Relaxed crystal structures

BaTe2 (I4/mcm), relaxed in r2SCAN:
{"group": "I4/mcm", "cell": {"a": 7.252, "c": 9.025}, "sites": [["Ba", "4a", 0, 0, 0.25], ["Te", "8h", 0.1364, 0.6364, 0]]}

Ba5Te3I4 (C2/m), relaxed in r2SCAN:
{"group": "C2/m", "cell": {"a": 21.81, "b": 5.021, "c": 12.393, "beta": 111.29}, "sites": [["Ba", "2a", 0, 0, 0], ["Ba", "4i", 0.1331, 0, 0.4009], ["Ba", "4i", 0.5741, 0, 0.7139], ["Te", "2c", 0, 0, 0.5], ["Te", "4i", 0.4374, 0, 0.7899], ["I", "4i", 0.1372, 0, 0.914], ["I", "4i", 0.2932, 0, 0.3883]]}

RaTe2 (C2/c), relaxed in r2SCAN:
{"group": "C2/c", "cell": {"a": 10.877, "b": 5.421, "c": 10.229, "beta": 117.99}, "sites": [["Ra", "4e", 0, 0.1203, 0.25], ["Te", "8f", 0.1524, 0.382, 0.03]]}

BaTe2 (Pa-3), relaxed in r2SCAN:
{"group": "Pa-3", "cell": {"a": 8.274}, "sites": [["Ba", "4a", 0, 0, 0], ["Te", "8c", 0.4032, 0.4032, 0.4032]]}

Ba5Te3I4 (C2/m), relaxed in r2SCAN:
{"group": "C2/m", "cell": {"a": 16.379, "b": 4.894, "c": 15.295, "beta": 111.1}, "sites": [["Ba", "2a", 0, 0, 0], ["Ba", "4i", 0.318, 0, 0.2654], ["Ba", "4i", 0.1141, 0, 0.4278], ["Te", "2d", 0, 0.5, 0.5], ["Te", "4i", 0.2738, 0, 0.6455], ["I", "4i", 0.3394, 0, 0.9359], ["I", "4i", 0.0527, 0, 0.7965]]}

Ba5Te3I4 (C2/m), relaxed in r2SCAN:
{"group": "C2/m", "cell": {"a": 16.621, "b": 4.895, "c": 14.73, "beta": 104.48}, "sites": [["Ba", "2a", 0, 0, 0], ["Ba", "4i", 0.2911, 0, 0.1576], ["Ba", "4i", 0.1071, 0, 0.4261], ["Te", "2d", 0, 0.5, 0.5], ["I", "4i", 0.2616, 0, 0.6429], ["Te", "4i", 0.3471, 0, 0.946], ["I", "4i", 0.0477, 0, 0.782]]}

RaTe2 (C2/c), relaxed in PBEsol:
{"group": "C2/c", "cell": {"a": 10.675, "b": 5.264, "c": 9.97, "beta": 116.84}, "sites": [["Ra", "4e", 0, 0.1097, 0.25], ["Te", "8f", 0.1518, 0.3915, 0.0318]]}
